Relaxed structures from a DFT study of these cases:
- a 2-atom Ni cluster on bare ZrN(100)
- a single Ni adatom on bare ZrN(100)
- a 3-atom Ni cluster on bare ZrN(100)
- a 4-atom Ni cluster on bare ZrN(100)
- a 5-atom Ni cluster on bare ZrN(100)
- a 6-atom Ni cluster on bare ZrN(100)

They can include metastable forms and reference structures, such as a clean host or a free molecule. Learned potentials proposed many of the starting structures, and made any amorphous part.

A slab (N52Ni6Zr52, net moment 3 μB), relaxed in r2SCAN+rVV10 with the first 52 atoms held:
110
Lattice="11.6696 0 0 0 11.6696 0 0 0 25.4" pbc="T T F"
N 0 0 2
Zr 2.244 0.449 2
N 4.488 0.898 2
Zr 6.732 1.346 2
N 8.977 1.795 2
Zr 11.221 2.244 2
N 1.795 2.693 2
Zr 4.04 3.142 2
N 6.284 3.591 2
Zr 8.528 4.04 2
N 10.772 4.488 2
Zr 1.346 4.937 2
N 3.591 5.386 2
Zr 5.835 5.835 2
N 8.079 6.284 2
Zr 10.323 6.732 2
N 0.898 7.181 2
Zr 3.142 7.63 2
N 5.386 8.079 2
Zr 7.63 8.528 2
N 9.874 8.977 2
Zr 0.449 9.425 2
N 2.693 9.874 2
Zr 4.937 10.323 2
N 7.181 10.772 2
Zr 9.425 11.221 2
Zr 0 0 4.289
N 2.244 0.449 4.289
Zr 4.488 0.898 4.289
N 6.732 1.346 4.289
Zr 8.977 1.795 4.289
N 11.221 2.244 4.289
Zr 1.795 2.693 4.289
N 4.04 3.142 4.289
Zr 6.284 3.591 4.289
N 8.528 4.04 4.289
Zr 10.772 4.488 4.289
N 1.346 4.937 4.289
Zr 3.591 5.386 4.289
N 5.835 5.835 4.289
Zr 8.079 6.284 4.289
N 10.323 6.732 4.289
Zr 0.898 7.181 4.289
N 3.142 7.63 4.289
Zr 5.386 8.079 4.289
N 7.63 8.528 4.289
Zr 9.874 8.977 4.289
N 0.449 9.425 4.289
Zr 2.693 9.874 4.289
N 4.937 10.323 4.289
Zr 7.181 10.772 4.289
N 9.425 11.221 4.289
Zr 2.248 0.439 6.576
N 4.485 0.913 6.628
Zr 6.728 1.334 6.591
Zr 11.221 2.241 6.571
Zr 4.038 3.144 6.553
Zr 8.53 4.036 6.58
N 10.772 4.478 6.606
Zr 1.34 4.938 6.575
N 3.592 5.392 6.62
Zr 5.84 5.84 6.569
N 8.077 6.287 6.608
Zr 10.325 6.723 6.582
N 0.904 7.187 6.609
Zr 3.145 7.644 6.57
Zr 7.623 8.531 6.567
N 9.879 8.977 6.616
Zr 0.463 9.427 6.568
Zr 4.93 10.331 6.58
N 7.186 10.77 6.649
Zr 9.424 11.221 6.566
N 8.974 1.789 6.659
N 1.795 2.691 6.658
N 6.283 3.588 6.655
N 5.385 8.08 6.664
N 2.688 9.87 6.665
N 0.001 11.666 6.661
N 2.216 0.46 8.715
N 4.915 10.308 8.685
N 6.752 1.381 8.778
Zr 8.988 1.798 8.849
N 4.031 3.183 8.812
Zr 6.288 3.63 8.839
Zr 10.767 4.496 8.781
Zr 3.584 5.392 8.779
Zr 8.094 6.284 8.779
Zr 0.886 7.158 8.779
Zr 9.894 8.948 8.775
Zr 4.458 0.986 8.907
N 11.209 2.241 8.895
Zr 1.778 2.725 8.863
N 8.532 4.033 8.915
N 1.349 4.932 8.934
N 5.834 5.843 8.928
N 10.325 6.723 8.941
N 3.138 7.633 8.887
Zr 5.399 8.06 8.874
N 7.651 8.516 8.876
N 0.452 9.403 8.87
Zr 7.237 10.724 8.904
N 9.453 11.199 8.884
Zr 11.658 11.657 8.86
Zr 2.682 9.828 8.965
Ni 2.369 0.347 10.537
Ni 5.064 10.485 10.49
Ni 6.465 0.981 10.578
Ni 4.333 0.986 11.643
Ni 3.404 10.618 12.032
Ni 5.921 11.246 12.395

A slab (N52Ni6Zr52, net moment 2.6 μB), relaxed in r2SCAN+rVV10 with the first 52 atoms held:
110
Lattice="11.6696 0 0 0 11.6696 0 0 0 25.4" pbc="T T F"
N 0 0 2
Zr 2.244 0.449 2
N 4.488 0.898 2
Zr 6.732 1.346 2
N 8.977 1.795 2
Zr 11.221 2.244 2
N 1.795 2.693 2
Zr 4.04 3.142 2
N 6.284 3.591 2
Zr 8.528 4.04 2
N 10.772 4.488 2
Zr 1.346 4.937 2
N 3.591 5.386 2
Zr 5.835 5.835 2
N 8.079 6.284 2
Zr 10.323 6.732 2
N 0.898 7.181 2
Zr 3.142 7.63 2
N 5.386 8.079 2
Zr 7.63 8.528 2
N 9.874 8.977 2
Zr 0.449 9.425 2
N 2.693 9.874 2
Zr 4.937 10.323 2
N 7.181 10.772 2
Zr 9.425 11.221 2
Zr 0 0 4.289
N 2.244 0.449 4.289
Zr 4.488 0.898 4.289
N 6.732 1.346 4.289
Zr 8.977 1.795 4.289
N 11.221 2.244 4.289
Zr 1.795 2.693 4.289
N 4.04 3.142 4.289
Zr 6.284 3.591 4.289
N 8.528 4.04 4.289
Zr 10.772 4.488 4.289
N 1.346 4.937 4.289
Zr 3.591 5.386 4.289
N 5.835 5.835 4.289
Zr 8.079 6.284 4.289
N 10.323 6.732 4.289
Zr 0.898 7.181 4.289
N 3.142 7.63 4.289
Zr 5.386 8.079 4.289
N 7.63 8.528 4.289
Zr 9.874 8.977 4.289
N 0.449 9.425 4.289
Zr 2.693 9.874 4.289
N 4.937 10.323 4.289
Zr 7.181 10.772 4.289
N 9.425 11.221 4.289
N 0.004 0.008 6.612
Zr 2.24 0.463 6.565
Zr 6.729 1.347 6.555
N 8.983 1.799 6.634
Zr 11.238 2.253 6.572
Zr 4.026 3.152 6.581
N 6.284 3.583 6.632
Zr 8.526 4.048 6.6
Zr 1.354 4.928 6.59
N 3.59 5.399 6.639
Zr 5.835 5.821 6.599
Zr 10.319 6.722 6.571
Zr 3.138 7.626 6.553
N 5.383 8.076 6.634
Zr 7.632 8.523 6.567
N 9.875 8.967 6.605
Zr 0.446 9.427 6.569
N 2.692 9.878 6.613
Zr 4.938 10.323 6.565
N 7.179 10.773 6.603
Zr 9.429 11.218 6.578
N 4.485 0.897 6.652
N 1.792 2.69 6.67
N 10.773 4.487 6.682
N 8.08 6.283 6.659
N 0.894 7.178 6.657
N 4.045 3.096 8.716
N 1.315 4.959 8.732
Zr 9.002 1.742 8.809
N 8.584 3.988 8.817
N 5.818 5.899 8.798
N 3.144 7.666 8.834
Zr 5.379 8.137 8.81
Zr 9.877 9.003 8.778
Zr 2.683 9.881 8.774
Zr 7.191 10.768 8.773
Zr 11.665 11.644 8.781
N 2.236 0.446 8.884
Zr 4.485 0.85 8.851
N 6.741 1.319 8.86
N 11.224 2.229 8.869
Zr 6.29 3.498 8.885
Zr 10.773 4.48 8.91
Zr 3.589 5.483 8.941
Zr 8.072 6.35 8.899
N 10.317 6.747 8.866
Zr 0.883 7.223 8.86
N 7.635 8.528 8.913
N 0.45 9.421 8.934
N 4.932 10.333 8.933
N 9.426 11.213 8.944
Zr 1.786 2.642 8.988
Ni 4.138 3.315 10.521
Ni 1.517 4.908 10.54
Ni 8.053 4.37 10.557
Ni 5.757 5.319 10.623
Ni 3.564 5.2 11.679
Ni 2.251 3.232 11.847

A slab (N52Ni6Zr52, net moment 0.4 μB), relaxed in RPBE with the first 52 atoms held:
110
Lattice="11.6696 0 0 0 11.6696 0 0 0 25.4" pbc="T T F"
N 0 0 2
Zr 2.244 0.449 2
N 4.488 0.898 2
Zr 6.732 1.346 2
N 8.977 1.795 2
Zr 11.221 2.244 2
N 1.795 2.693 2
Zr 4.04 3.142 2
N 6.284 3.591 2
Zr 8.528 4.04 2
N 10.772 4.488 2
Zr 1.346 4.937 2
N 3.591 5.386 2
Zr 5.835 5.835 2
N 8.079 6.284 2
Zr 10.323 6.732 2
N 0.898 7.181 2
Zr 3.142 7.63 2
N 5.386 8.079 2
Zr 7.63 8.528 2
N 9.874 8.977 2
Zr 0.449 9.425 2
N 2.693 9.874 2
Zr 4.937 10.323 2
N 7.181 10.772 2
Zr 9.425 11.221 2
Zr 0 0 4.289
N 2.244 0.449 4.289
Zr 4.488 0.898 4.289
N 6.732 1.346 4.289
Zr 8.977 1.795 4.289
N 11.221 2.244 4.289
Zr 1.795 2.693 4.289
N 4.04 3.142 4.289
Zr 6.284 3.591 4.289
N 8.528 4.04 4.289
Zr 10.772 4.488 4.289
N 1.346 4.937 4.289
Zr 3.591 5.386 4.289
N 5.835 5.835 4.289
Zr 8.079 6.284 4.289
N 10.323 6.732 4.289
Zr 0.898 7.181 4.289
N 3.142 7.63 4.289
Zr 5.386 8.079 4.289
N 7.63 8.528 4.289
Zr 9.874 8.977 4.289
N 0.449 9.425 4.289
Zr 2.693 9.874 4.289
N 4.937 10.323 4.289
Zr 7.181 10.772 4.289
N 9.425 11.221 4.289
Zr 2.244 0.453 6.613
N 4.488 0.893 6.632
Zr 6.727 1.348 6.608
Zr 11.221 2.243 6.602
N 1.79 2.695 6.633
Zr 4.037 3.141 6.622
N 6.287 3.591 6.638
Zr 8.526 4.046 6.601
Zr 1.347 4.937 6.613
N 3.592 5.389 6.635
Zr 5.838 5.833 6.611
Zr 10.318 6.729 6.608
Zr 3.146 7.626 6.6
Zr 7.628 8.522 6.609
N 9.876 8.979 6.643
Zr 0.452 9.428 6.612
Zr 4.941 10.323 6.603
Zr 9.428 11.223 6.612
N 0.001 0.002 6.694
N 8.975 1.797 6.683
N 10.77 4.488 6.69
N 8.076 6.278 6.698
N 0.901 7.182 6.7
N 5.387 8.079 6.691
N 2.695 9.873 6.682
N 7.181 10.773 6.7
Zr 4.476 0.915 8.832
Zr 1.814 2.707 8.834
Zr 6.257 3.572 8.833
Zr 3.598 5.366 8.832
N 10.35 6.708 8.787
N 7.597 8.54 8.787
N 0.505 9.427 8.816
N 9.403 11.27 8.814
Zr 8.964 1.815 8.886
Zr 10.781 4.47 8.905
Zr 0.94 7.159 8.949
Zr 5.37 8.061 8.907
Zr 9.876 8.978 8.914
Zr 2.716 9.888 8.886
Zr 7.144 10.799 8.949
Zr 0.031 0.046 8.954
N 2.247 0.457 8.99
N 6.725 1.345 8.989
N 11.223 2.254 8.983
N 4.038 3.14 9.023
N 8.517 4.025 8.963
N 1.352 4.937 8.991
N 5.827 5.818 8.971
Zr 8.042 6.226 9.006
N 3.151 7.625 8.983
N 4.933 10.326 8.981
Ni 10.161 6.939 10.634
Ni 7.882 8.453 10.635
Ni 0.044 9.424 10.663
Ni 9.575 10.846 10.662
Ni 9.825 8.903 11.991
Ni 8.531 6.959 12.289

A slab (N52Ni6Zr52, net moment 2.3 μB), relaxed in RPBE with the first 52 atoms held:
110
Lattice="11.6696 0 0 0 11.6696 0 0 0 25.4" pbc="T T F"
N 0 0 2
Zr 2.244 0.449 2
N 4.488 0.898 2
Zr 6.732 1.346 2
N 8.977 1.795 2
Zr 11.221 2.244 2
N 1.795 2.693 2
Zr 4.04 3.142 2
N 6.284 3.591 2
Zr 8.528 4.04 2
N 10.772 4.488 2
Zr 1.346 4.937 2
N 3.591 5.386 2
Zr 5.835 5.835 2
N 8.079 6.284 2
Zr 10.323 6.732 2
N 0.898 7.181 2
Zr 3.142 7.63 2
N 5.386 8.079 2
Zr 7.63 8.528 2
N 9.874 8.977 2
Zr 0.449 9.425 2
N 2.693 9.874 2
Zr 4.937 10.323 2
N 7.181 10.772 2
Zr 9.425 11.221 2
Zr 0 0 4.289
N 2.244 0.449 4.289
Zr 4.488 0.898 4.289
N 6.732 1.346 4.289
Zr 8.977 1.795 4.289
N 11.221 2.244 4.289
Zr 1.795 2.693 4.289
N 4.04 3.142 4.289
Zr 6.284 3.591 4.289
N 8.528 4.04 4.289
Zr 10.772 4.488 4.289
N 1.346 4.937 4.289
Zr 3.591 5.386 4.289
N 5.835 5.835 4.289
Zr 8.079 6.284 4.289
N 10.323 6.732 4.289
Zr 0.898 7.181 4.289
N 3.142 7.63 4.289
Zr 5.386 8.079 4.289
N 7.63 8.528 4.289
Zr 9.874 8.977 4.289
N 0.449 9.425 4.289
Zr 2.693 9.874 4.289
N 4.937 10.323 4.289
Zr 7.181 10.772 4.289
N 9.425 11.221 4.289
Zr 2.252 0.442 6.622
Zr 6.729 1.337 6.623
Zr 11.22 2.241 6.61
Zr 4.04 3.144 6.591
Zr 8.529 4.037 6.619
N 10.77 4.48 6.632
Zr 1.34 4.937 6.614
N 3.591 5.388 6.639
Zr 5.837 5.839 6.605
N 8.077 6.285 6.634
Zr 10.324 6.726 6.617
N 0.9 7.183 6.63
Zr 3.143 7.636 6.606
Zr 7.626 8.528 6.608
N 9.876 8.977 6.64
Zr 0.456 9.424 6.606
Zr 4.935 10.331 6.629
Zr 9.422 11.219 6.603
N 4.487 0.911 6.667
N 8.974 1.79 6.688
N 1.796 2.688 6.683
N 6.284 3.589 6.682
N 5.385 8.082 6.689
N 2.692 9.873 6.688
N 7.186 10.77 6.69
N 0.003 11.666 6.692
N 2.216 0.466 8.809
N 6.754 1.376 8.821
Zr 10.765 4.496 8.835
Zr 3.58 5.393 8.829
Zr 8.093 6.284 8.834
Zr 0.883 7.154 8.829
Zr 9.89 8.946 8.828
N 4.94 10.307 8.773
Zr 8.995 1.802 8.904
Zr 1.77 2.732 8.899
N 4.029 3.181 8.891
Zr 6.291 3.641 8.897
Zr 5.395 8.045 8.915
Zr 11.657 11.65 8.909
Zr 4.47 0.992 8.984
N 11.211 2.238 8.985
N 8.532 4.037 8.991
N 1.346 4.933 9.016
N 5.833 5.839 9.012
N 10.322 6.723 9.014
N 3.133 7.625 8.968
N 7.643 8.52 8.97
N 0.445 9.399 8.956
Zr 2.673 9.815 8.974
Zr 7.226 10.726 8.973
N 9.448 11.2 8.959
Ni 4.907 10.499 10.615
Ni 2.478 0.273 10.657
Ni 6.553 1.075 10.667
Ni 4.413 1.171 11.794
Ni 3.517 10.811 12.45
Ni 6.018 11.32 12.481
